Relaxed point defects in AgInCd2HgTeS4 (C2221)

Each is one defect in a periodic cell, named by the atoms that it adds and removes. Nearby atoms may have rearranged, and its site needn't be the most stable one. Unless it was free, the lattice is the bulk crystal's, which may come from another functional.

One Ag vacancy (Ag7Cd16Hg8In8S32Te8), relaxed in r2SCAN+rVV10:
79
Lattice="0 12.1175 0 0 -18.1762 12.0208 14.5395 -21.2056 12.0208" pbc="T T T"
Hg 1.664 -3.035 3.001
Hg 1.64 3.024 2.986
S 3.217 -4.492 4.509
Te 0.016 -1.389 4.51
S 3.185 1.577 4.512
In 4.553 -9.084 5.991
Cd 1.904 -6.068 5.985
In 4.544 -3.033 6.03
Cd 1.911 0.01 6.036
Cd 7.272 -0.001 6.012
S 5.871 -10.564 7.47
S 3.204 -7.626 7.495
S 8.661 -7.547 7.549
Te 0.01 -4.67 7.512
S 5.908 -4.497 7.483
S 3.196 -1.576 7.527
S 8.645 -1.469 7.561
Ag 4.576 -12.127 9.041
In 10.02 -12.121 9.018
Hg 1.657 -9.069 9.012
Cd 7.263 -9.086 9.018
Ag 4.589 -6.066 9.014
In 9.975 -6.057 9.032
Hg 1.645 -3.038 9.046
Cd 7.34 -15.19 9.076
S 8.789 -16.646 10.523
S 8.659 -10.636 10.466
S 3.202 -10.538 10.527
S 11.356 -7.511 10.512
S 3.21 -4.495 10.529
S 5.911 -13.672 10.568
S 11.178 -13.655 10.562
S 5.912 -7.592 10.58
Hg 12.752 -12.232 11.923
Cd 1.912 -18.185 12.025
Cd 7.365 -18.116 11.986
In 4.561 -15.143 12.023
Cd 1.886 -12.108 12.018
In 4.571 -9.091 12.019
Ag 9.992 -9.087 12.024
Hg 12.747 -18.059 12.121
Cd 7.371 -12.177 12.056
S 11.357 -22.782 13.531
S 3.217 -19.751 13.52
Te 14.513 -19.774 13.47
S 5.908 -16.619 13.477
S 11.174 -16.636 13.482
S 3.195 -13.685 13.509
Te 14.513 -13.729 13.519
S 8.793 -13.648 13.519
S 5.916 -10.585 13.46
S 8.655 -19.655 13.577
In 9.975 -24.235 15.011
Cd 7.258 -21.204 15.025
Cd 12.643 -21.202 15.007
Ag 4.577 -18.151 15.018
In 10.019 -18.172 15.026
Cd 12.545 -15.158 14.966
Cd 7.345 -15.104 14.966
Ag 4.589 -12.125 15.011
S 11.345 -25.679 16.527
S 8.659 -22.743 16.492
S 11.357 -19.639 16.525
S 8.645 -16.708 16.484
Te 14.512 -16.523 16.488
S 5.911 -25.797 16.556
S 5.868 -19.728 16.576
Ag 9.983 -27.274 18.011
Cd 7.284 -24.233 18.03
Hg 12.878 -24.231 18.032
Hg 12.908 -18.178 18.032
Ag 9.982 -21.195 18.051
S 11.356 -28.832 19.537
S 11.345 -22.787 19.539
Te 14.518 -31.944 19.574
Cd 12.549 -33.307 21.096
Cd 12.64 -27.269 21.058
Te 14.508 -34.732 22.553
Te 14.518 -28.702 22.584
